Relaxed point defects in TeSeIn2Ge2 (R3m)

Each is one defect in a periodic cell, named by the atoms that it adds and removes. Nearby atoms may have rearranged, and its site needn't be the most stable one. Unless it was free, the lattice is the bulk crystal's, which may come from another functional.

Se in place of one Ge atom (Ge15In16Se9Te8, charge -2), loosely relaxed in r2SCAN+rVV10:
48
Lattice="2.0507 -10.6559 0 -10.2536 -3.552 0 0 -4.7359 -12.0081" pbc="T T T"
Ge -6.359 -17.639 -11.76
Ge -8.154 -14.304 -11.799
Ge -3.962 -14.111 -11.766
Ge -2.038 -10.685 -11.768
Ge -6.186 -10.645 -11.671
Ge 0.066 -7.213 -11.595
Ge -4.252 -7.113 -11.599
Se 0.595 -14.986 -10.759
In -8.236 -14.337 -9.175
In -4.14 -14.265 -9.136
In -2.084 -10.686 -9.145
In -8.349 -7.166 -9.104
In -6.213 -10.762 -9.047
In -4.191 -7.167 -8.974
In -0.008 -7.088 -8.963
In -0.07 -14.541 -8.295
Te -6.195 -15.438 -7.591
Te -8.225 -12.021 -7.564
Te -4.097 -11.894 -7.6
Te -0.045 -11.878 -7.573
Te -6.266 -8.391 -7.58
Te -2.086 -8.341 -7.548
Te -4.419 -4.898 -7.299
Te 0.193 -4.886 -7.19
Se -5.987 -10.455 -4.461
Se -8.207 -14.091 -4.266
Se -4.139 -14.073 -4.254
Se -8.164 -6.977 -4.256
Se 0.017 -6.984 -4.307
Se -4.073 -6.937 -4.291
Se -1.999 -10.515 -4.228
Se -2.047 -3.306 -4.098
In -4.082 -11.685 -3.052
In -8.025 -11.615 -3.114
In -6.087 -8.181 -3.071
In 0.036 -4.649 -3.058
In -8.229 -4.623 -3.018
In -4.127 -4.596 -3.031
In 0.029 -11.536 -2.858
In -2.045 -8.114 -2.943
Ge -8.595 -11.882 -0.55
Ge -4.211 -11.766 -0.415
Ge -6.128 -8.269 -0.429
Ge 0.052 -4.77 -0.434
Ge -8.249 -4.665 -0.39
Ge -4.133 -4.713 -0.405
Ge -1.658 -8.356 -0.34
Ge -2.071 -1.408 -0.223

Se in place of one Ge atom (Ge15In16Se9Te8, charge -4), loosely relaxed in r2SCAN+rVV10:
48
Lattice="2.0507 -10.6559 0 -10.2536 -3.552 0 0 -4.7359 -12.0081" pbc="T T T"
Ge -4.137 -14.197 -11.605
Ge -2.115 -10.781 -11.645
Ge -6.222 -10.624 -11.597
Ge -0.152 -7.044 -11.597
Ge -6.01 -17.699 -11.49
Ge -8.308 -14.082 -11.536
Ge -4.02 -7.231 -11.5
In -0.275 -14.436 -9.71
In -4.183 -14.373 -8.982
In -6.251 -10.723 -8.951
In -2.099 -10.698 -9.017
In -0.105 -7.167 -8.962
In -8.318 -14.331 -8.928
In -4.251 -7.254 -8.865
In -8.258 -7.201 -8.872
Te -0.118 -12.109 -7.661
Te -0.217 -4.745 -7.621
Te -8.306 -11.933 -7.452
Te -4.158 -11.941 -7.537
Te -4.151 -4.839 -7.497
Te -6.24 -15.461 -7.405
Te -2.108 -8.402 -7.403
Te -6.279 -8.439 -7.297
Se -8.162 -14.183 -4.362
Se -5.985 -10.526 -4.359
Se 0.021 -7.001 -4.269
Se -2.085 -3.552 -4.263
Se -4.114 -14.125 -4.175
Se -1.986 -10.599 -4.173
Se -8.216 -7.01 -4.151
Se -4.09 -7.068 -4.142
In -8.128 -11.785 -3.211
In -4.103 -4.692 -2.973
In -0.038 -4.677 -2.993
In -4.042 -11.739 -2.923
In -6.143 -8.254 -2.946
In -8.242 -4.612 -2.946
In 0.063 -11.809 -2.845
In -1.953 -8.264 -2.773
Se 0.9 -9.226 -0.923
Ge -7.392 -11.311 -0.654
Ge -0.136 -4.688 -0.352
Ge -3.964 -11.873 -0.268
Ge -6.25 -8.262 -0.302
Ge -4.167 -4.788 -0.336
Ge -8.316 -4.669 -0.304
Ge -1.822 -8.554 -0.077
Ge -2.218 -0.911 -0.135

Se in place of one Ge atom (Ge15In16Se9Te8, charge -1, atomic moments summing to 0.5 μB), loosely relaxed in r2SCAN+rVV10:
48
Lattice="2.0507 -10.6559 0 -10.2536 -3.552 0 0 -4.7359 -12.0081" pbc="T T T"
Ge -4.076 -14.121 -11.73
Ge -2.115 -10.691 -11.744
Ge -6.083 -17.725 -11.626
Ge -8.199 -14.173 -11.643
Ge -6.163 -10.633 -11.627
Ge 0.045 -7.202 -11.609
Ge -4.159 -7.094 -11.597
Se 0.809 -14.716 -11.201
In -4.166 -14.24 -9.104
In -2.118 -10.681 -9.118
In -8.21 -14.26 -9.03
In -6.19 -10.704 -8.997
In -8.242 -7.171 -8.99
In -4.145 -7.17 -8.978
In -0.006 -7.145 -8.973
In 0.04 -14.367 -8.705
Te -0.053 -11.855 -7.569
Te -6.174 -15.442 -7.522
Te -8.211 -11.925 -7.487
Te -4.109 -11.896 -7.545
Te -6.177 -8.354 -7.476
Te -2.072 -8.351 -7.521
Te -4.223 -4.796 -7.486
Te 0.1 -4.863 -7.32
Se -4.165 -14.113 -4.289
Se -6.171 -10.562 -4.273
Se -2.075 -10.553 -4.265
Se -8.238 -7 -4.264
Se -4.155 -6.996 -4.309
Se -0.051 -7.034 -4.257
Se -8.249 -14.131 -4.234
Se -2.088 -3.433 -4.21
In -8.247 -11.745 -3.054
In -4.165 -4.653 -3.051
In -4.112 -11.753 -3.049
In -0.058 -11.702 -2.983
In -6.17 -8.186 -3.049
In -0.016 -4.669 -3.041
In -8.229 -4.65 -3.014
In -2.147 -8.177 -2.924
Ge -4.086 -11.769 -0.413
Ge -8.055 -11.738 -0.427
Ge -6.183 -8.24 -0.417
Ge -0.022 -4.788 -0.414
Ge -8.226 -4.707 -0.38
Ge -4.155 -4.682 -0.419
Ge -2.041 -1.391 -0.352
Ge -1.845 -8.378 -0.309

Se in place of one Ge atom (Ge15In16Se9Te8, charge -3, atomic moments summing to 0.6 μB), loosely relaxed in r2SCAN+rVV10:
48
Lattice="2.0507 -10.6559 0 -10.2536 -3.552 0 0 -4.7359 -12.0081" pbc="T T T"
Ge -4.151 -14.163 -11.557
Ge -8.251 -14.112 -11.566
Ge -2.131 -10.668 -11.608
Ge -6.2 -10.623 -11.587
Ge -6.016 -17.708 -11.517
Ge -4.086 -7.161 -11.477
Ge -0.028 -7.112 -11.541
In -0.367 -14.515 -9.765
In -8.286 -14.353 -8.953
In -2.118 -10.648 -8.992
In -4.201 -14.349 -8.935
In -6.246 -10.745 -8.942
In -8.271 -7.183 -8.9
In -0.07 -7.195 -8.915
In -4.258 -7.243 -8.837
Te -0.126 -12.16 -7.794
Te -0.251 -4.73 -7.7
Te -4.148 -11.92 -7.505
Te -4.158 -4.824 -7.483
Te -6.243 -15.478 -7.385
Te -8.285 -11.981 -7.435
Te -2.111 -8.374 -7.369
Te -6.311 -8.438 -7.326
Se -8.178 -14.199 -4.359
Se -5.972 -10.505 -4.379
Se -4.114 -14.115 -4.185
Se -8.202 -7.016 -4.166
Se 0.01 -7.013 -4.25
Se -2.063 -3.509 -4.228
Se -1.971 -10.58 -4.139
Se -4.049 -7.055 -4.121
In -8.09 -11.774 -3.265
In -6.123 -8.234 -2.969
In -4.1 -4.669 -2.978
In -0.02 -4.679 -2.998
In -8.241 -4.62 -2.969
In -4.049 -11.732 -2.946
In 0.058 -11.788 -2.817
In -1.939 -8.258 -2.725
Se 0.8 -9.364 -0.996
Ge -7.56 -11.457 -0.657
Ge -0.087 -4.714 -0.361
Ge -4.003 -11.805 -0.294
Ge -6.219 -8.243 -0.329
Ge -8.27 -4.679 -0.326
Ge -4.175 -4.714 -0.344
Ge -2.092 -1.069 -0.077
Ge -1.888 -8.41 -0.019

Ge in place of one In atom (Ge33In31Se16Te16, charge +1), relaxed in r2SCAN+rVV10:
96
Lattice="8.2029 -4.7359 -12.0081 0 9.4719 -12.0081 8.2029 4.7359 12.0081" pbc="T T T"
In 6.171 5.895 -20.995
Te 8.214 4.717 -19.499
Se 8.199 2.383 -16.261
Se 6.154 5.928 -16.258
Se 10.242 5.927 -16.263
In 10.238 1.191 -15.038
In 8.198 4.746 -15.027
In 4.098 4.761 -15.036
In 12.295 4.762 -15.041
Ge 8.207 -2.37 -12.399
Ge 6.17 1.188 -12.416
Ge 10.238 1.191 -12.417
Ge 4.111 4.745 -12.415
Ge 8.201 4.738 -12.403
Ge 12.292 4.747 -12.419
Ge 2.053 8.287 -12.398
Ge 6.148 8.271 -12.41
Ge 10.261 8.271 -12.412
Ge 14.359 8.287 -12.401
Ge 8.208 -0.008 -11.594
Ge 6.153 3.549 -11.607
Ge 10.255 3.552 -11.607
Ge 4.101 7.101 -11.59
Ge 8.207 7.103 -11.602
Ge 12.315 7.103 -11.592
In 4.169 0.013 -9.016
In 8.217 -0.016 -8.972
In 12.266 0.016 -9.018
In 6.168 3.539 -8.989
In 10.255 3.541 -8.989
In 2.124 3.553 -9.018
In 14.308 3.558 -9.02
In 0.012 7.088 -8.986
In 4.108 7.088 -8.967
In 8.211 7.074 -8.984
In 12.315 7.084 -8.97
In 2.061 10.634 -8.985
In 6.178 10.576 -9.013
In 10.264 10.573 -9.013
Te 6.152 -1.212 -7.485
Te 10.278 -1.207 -7.483
Te 4.117 2.348 -7.486
Te 8.209 2.356 -7.492
Te 12.306 2.354 -7.493
Te 2.043 5.886 -7.484
Te 6.159 5.9 -7.488
Te 10.259 5.903 -7.488
Te 14.377 5.889 -7.483
Te 8.217 9.447 -7.485
Te 4.117 9.474 -7.482
Te 12.316 9.469 -7.48
Se 4.091 0.003 -4.244
Se 8.2 0.035 -4.197
Se 12.308 0.003 -4.246
Se 2.039 3.555 -4.246
Se 6.155 3.564 -4.215
Se 10.246 3.564 -4.216
Se 14.361 3.555 -4.247
Se 4.121 7.101 -4.2
Se 8.201 7.107 -4.217
Se 12.279 7.101 -4.198
Se 6.149 10.676 -4.25
Se 10.251 10.677 -4.248
In 6.14 -1.181 -3.024
In 10.257 -1.183 -3.026
In 4.088 2.372 -3.025
In 8.199 2.403 -2.98
In 12.31 2.371 -3.027
In 6.169 5.919 -2.982
In 10.23 5.919 -2.982
In 14.362 5.926 -3.029
In 8.199 9.496 -3.029
Ge 4.097 2.365 -0.399
Ge 12.318 2.36 -0.401
Ge 8.203 9.481 -0.402
Ge 8.208 2.352 -0.342
Ge 6.145 5.925 -0.345
Ge 10.269 5.922 -0.344
Ge 2.053 1.179 0.409
Ge 6.142 1.161 0.392
Ge 10.278 1.159 0.392
Ge 14.366 1.177 0.407
Ge 4.079 4.734 0.387
Ge 8.208 4.731 0.446
Ge 12.337 4.727 0.389
Ge 6.143 8.309 0.385
Ge 10.265 8.306 0.388
Ge 8.208 11.841 0.408
Ge 8.216 4.722 2.972
Te 6.274 3.602 4.328
Te 10.151 3.602 4.326
Te 8.212 6.963 4.324
Se 8.201 4.744 7.768
In 6.153 3.565 8.992
In 10.245 3.565 8.995
In 8.199 7.108 8.993

Te in place of one Ge atom (Ge31In32Se16Te17, charge +2), relaxed in r2SCAN+rVV10:
96
Lattice="8.2029 -4.7359 -12.0081 0 9.4719 -12.0081 8.2029 4.7359 12.0081" pbc="T T T"
In 6.166 5.884 -20.984
Te 8.209 4.705 -19.497
Se 8.199 2.396 -16.253
Se 6.15 5.943 -16.251
Se 10.242 5.942 -16.255
In 6.163 1.203 -15.037
In 10.234 1.204 -15.036
In 4.102 4.775 -15.032
In 8.197 4.761 -15.029
In 12.293 4.777 -15.039
Ge 8.21 -2.373 -12.408
Ge 6.175 1.199 -12.418
Ge 10.216 1.204 -12.415
Ge 8.193 4.742 -12.406
Ge 4.119 4.754 -12.413
Ge 12.266 4.758 -12.419
Ge 2.048 8.288 -12.408
Ge 6.146 8.265 -12.411
Ge 10.251 8.261 -12.417
Ge 14.362 8.284 -12.408
Ge 8.201 -0.017 -11.592
Ge 6.153 3.554 -11.594
Ge 10.241 3.557 -11.592
Ge 4.093 7.107 -11.595
Ge 8.201 7.1 -11.593
Ge 12.315 7.11 -11.594
In 4.169 -0.01 -8.971
In 8.21 -0.024 -8.979
In 12.255 0.001 -8.968
In 6.165 3.532 -8.982
In 10.241 3.533 -8.98
In 2.097 3.553 -8.975
In 14.305 3.555 -8.971
In 0.008 7.075 -8.977
In 4.108 7.073 -8.984
In 8.204 7.064 -8.981
In 12.307 7.071 -8.981
In 2.054 10.623 -8.977
In 6.15 10.576 -8.972
In 10.273 10.564 -8.973
Te 6.179 -1.224 -7.479
Te 10.239 -1.219 -7.48
Te 4.108 2.344 -7.484
Te 8.201 2.342 -7.491
Te 12.29 2.351 -7.475
Te 2.058 5.907 -7.484
Te 6.15 5.896 -7.491
Te 10.254 5.899 -7.492
Te 14.356 5.91 -7.481
Te 4.092 9.432 -7.484
Te 8.207 9.439 -7.483
Te 12.328 9.429 -7.478
Se 4.096 0.019 -4.236
Se 8.198 0.017 -4.229
Se 12.306 0.013 -4.239
Se 2.045 3.574 -4.239
Se 6.142 3.572 -4.224
Se 10.266 3.568 -4.234
Se 14.361 3.572 -4.24
Se 4.085 7.134 -4.235
Se 8.2 7.134 -4.226
Se 12.312 7.133 -4.235
Se 6.147 10.679 -4.239
Se 10.251 10.68 -4.238
In 8.205 2.393 -3.081
In 10.259 5.945 -3.088
In 6.139 5.952 -3.083
In 2.042 -1.159 -3.018
In 6.139 -1.169 -3.021
In 10.259 -1.17 -3.029
In 0 2.38 -3.019
In 4.075 2.378 -3.025
In 12.33 2.374 -3.033
In 8.2 9.522 -3.026
Ge 8.22 2.127 -0.454
Ge 10.478 6.029 -0.458
Ge 5.921 6.053 -0.456
Ge 12.342 2.347 -0.416
Ge 4.084 2.359 -0.407
Ge 8.201 9.49 -0.409
Ge 6.102 1.142 0.429
Ge 10.332 1.14 0.43
Ge 2.048 1.171 0.418
Ge 14.382 1.166 0.418
Ge 4.024 4.707 0.433
Te 8.189 4.746 0.445
Ge 12.382 4.688 0.431
Ge 6.134 8.366 0.431
Ge 10.265 8.35 0.426
Ge 8.209 11.844 0.418
In 8.216 4.7 3.376
Te 6.062 3.483 4.534
Te 10.358 3.466 4.532
Te 8.197 7.177 4.527
Se 8.202 4.755 7.76
In 6.16 3.576 8.99

One interstitial Ge atom (Ge33In32Se16Te16, charge +2), relaxed in r2SCAN+rVV10:
97
Lattice="8.2029 -4.7359 -12.0081 0 9.4719 -12.0081 8.2029 4.7359 12.0081" pbc="T T T"
In 8.205 2.341 -20.968
In 6.15 5.906 -20.969
In 10.214 5.878 -21.016
Te 8.205 4.72 -19.48
Ge 12.328 7.127 -17.915
Se 8.203 2.39 -16.256
Se 6.144 5.957 -16.258
Se 10.285 5.965 -16.193
In 8.2 -2.333 -15.027
In 6.149 1.215 -15.036
In 10.248 1.204 -15.029
In 8.139 4.731 -15.021
In 4.099 4.77 -15.031
In 12.292 4.7 -14.937
Ge 8.2 -2.369 -12.405
Ge 6.148 1.193 -12.411
Ge 10.259 1.2 -12.406
Ge 4.1 4.748 -12.404
Ge 8.215 4.753 -12.386
Ge 2.036 8.301 -12.403
Ge 6.162 8.302 -12.401
Ge 12.3 4.741 -12.332
Ge 10.246 8.298 -12.338
Ge 14.354 8.3 -12.334
Ge 8.213 0.001 -11.637
Ge 10.249 3.548 -11.57
Ge 6.158 3.56 -11.609
Ge 4.102 7.127 -11.632
Ge 8.195 7.109 -11.571
Ge 12.303 7.11 -11.562
In 4.108 -0.023 -8.994
In 12.311 0.03 -9.015
In 8.068 0.069 -9.027
In 6.161 3.547 -8.985
In 10.251 3.533 -8.955
In 14.363 3.537 -8.963
In 2.053 3.551 -8.996
In 4.109 6.949 -9.023
In 8.21 7.075 -8.956
In 6.205 10.622 -9.004
In 10.269 10.638 -8.965
In 12.31 7.086 -8.949
Te 6.146 -1.198 -7.466
Te 10.22 -1.176 -7.546
Te 12.308 2.348 -7.471
Te 4.1 2.353 -7.521
Te 8.197 2.36 -7.458
Te 2.059 5.906 -7.469
Te 6.15 5.908 -7.459
Te 10.253 5.901 -7.467
Te 14.362 5.9 -7.469
Te 4.104 9.446 -7.516
Te 8.209 9.456 -7.472
Te 12.308 9.463 -7.468
Se 10.247 3.582 -4.257
Se 8.194 7.129 -4.259
Se 10.255 10.692 -4.252
Se 4.097 0.026 -4.234
Se 8.203 0.023 -4.235
Se 12.3 -0.024 -4.185
Se 2.048 3.575 -4.234
Se 6.145 3.574 -4.236
Se 14.355 3.583 -4.249
Se 4.094 7.137 -4.237
Se 12.303 7.136 -4.238
Se 6.108 10.704 -4.174
In 2.05 -1.154 -3.018
In 6.143 -1.154 -3.017
In 4.096 2.393 -3.02
In 8.2 2.401 -3.028
In 12.301 2.461 -3.018
In 6.149 5.944 -3.03
In 10.25 5.953 -3.037
In 8.262 9.467 -3.015
In 10.193 -1.132 -2.935
In 14.405 -1.122 -2.929
Ge 4.103 2.375 -0.396
Ge 8.206 2.365 -0.405
Ge 12.303 2.357 -0.384
Ge 6.14 5.937 -0.408
Ge 10.253 5.933 -0.409
Ge 8.182 9.492 -0.381
Ge 2.056 1.191 0.394
Ge 6.156 1.193 0.397
Ge 10.25 1.196 0.429
Ge 14.361 1.198 0.433
Ge 4.104 4.738 0.388
Ge 8.193 4.738 0.358
Ge 12.304 4.735 0.392
Ge 6.156 8.283 0.431
Ge 10.249 8.3 0.393
Ge 8.21 11.847 0.434
In 8.357 4.81 2.967
Te 10.261 3.537 4.537
Te 6.19 3.567 4.483
Te 8.213 7.099 4.534
Se 8.194 4.762 7.775

In in place of one Ge atom (Ge31In33Se16Te16, charge -1), relaxed in r2SCAN+rVV10:
96
Lattice="8.2029 -4.7359 -12.0081 0 9.4719 -12.0081 8.2029 4.7359 12.0081" pbc="T T T"
Te 8.204 4.71 -19.517
Se 8.202 2.385 -16.243
Se 6.149 5.942 -16.249
Se 10.256 5.942 -16.242
In 8.201 -2.339 -15.022
In 6.142 1.216 -15.025
In 4.105 4.747 -15.031
In 8.201 4.759 -15.032
Ge 8.2 -2.364 -12.4
Ge 6.163 1.18 -12.401
Ge 10.247 1.176 -12.403
Ge 8.209 4.735 -12.408
Ge 12.309 4.748 -12.4
Ge 4.11 4.757 -12.407
Ge 2.049 8.291 -12.402
Ge 6.14 8.273 -12.406
Ge 10.264 8.284 -12.398
Ge 14.352 8.291 -12.4
Ge 8.205 0.009 -11.619
Ge 10.262 3.546 -11.614
Ge 6.158 3.551 -11.614
Ge 4.107 7.101 -11.613
Ge 8.206 7.1 -11.613
Ge 12.298 7.098 -11.618
In 8.207 -0.024 -9.007
In 6.148 3.521 -9.001
In 10.266 3.522 -9.001
In 4.107 7.076 -9.001
In 8.208 7.086 -8.999
In 12.312 7.078 -9.005
In 2.057 10.63 -8.993
In 14.358 10.632 -8.993
Te 6.151 -1.197 -7.523
Te 10.258 -1.2 -7.526
Te 4.097 2.339 -7.513
Te 8.204 2.349 -7.515
Te 12.309 2.341 -7.509
Te 2.06 5.89 -7.521
Te 6.156 5.894 -7.515
Te 10.255 5.897 -7.516
Te 14.353 5.888 -7.524
Te 4.106 9.444 -7.517
Te 12.3 9.446 -7.52
Te 8.203 9.453 -7.511
Se 8.202 -0.019 -4.291
Se 4.066 7.144 -4.297
Se 12.339 7.145 -4.294
Se 4.103 0.027 -4.225
Se 12.298 0.025 -4.223
Se 2.057 3.573 -4.224
Se 6.159 3.577 -4.227
Se 10.246 3.577 -4.225
Se 14.346 3.573 -4.224
Se 8.204 7.117 -4.231
Se 6.153 10.667 -4.224
Se 10.248 10.668 -4.225
In 2.054 -1.166 -3.016
In 6.163 -1.159 -3.022
In 10.238 -1.159 -3.014
In 14.346 -1.169 -3.013
In 8.202 2.342 -3.017
In 4.116 2.4 -3.005
In 12.287 2.398 -3.006
In 2.06 5.952 -3.019
In 6.109 5.969 -3.026
In 10.297 5.969 -3.021
In 4.097 9.479 -3.017
In 8.2 9.474 -3.007
Ge 8.193 2.28 -0.416
Ge 4.111 2.373 -0.387
Ge 12.289 2.379 -0.389
Ge 6.078 5.965 -0.423
Ge 10.325 5.975 -0.42
Ge 8.205 9.464 -0.389
Ge 6.156 1.142 0.397
Ge 2.056 1.186 0.402
Ge 10.243 1.161 0.396
Ge 14.348 1.189 0.402
Ge 4.089 4.754 0.394
Ge 12.319 4.758 0.393
Ge 6.132 8.29 0.395
Ge 10.292 8.304 0.395
Ge 8.203 11.835 0.401
In 8.205 4.735 0.454
In 6.161 1.196 3.019
In 10.25 1.196 3.016
In 4.146 4.699 3.013
In 12.267 4.695 3.012
In 6.187 8.227 3.014
In 10.225 8.231 3.014
In 8.21 11.809 3.015
In 8.211 4.7 3.183
Te 6.102 3.501 4.615
Te 10.309 3.496 4.62
Te 8.204 7.13 4.612
Se 8.199 4.755 7.783
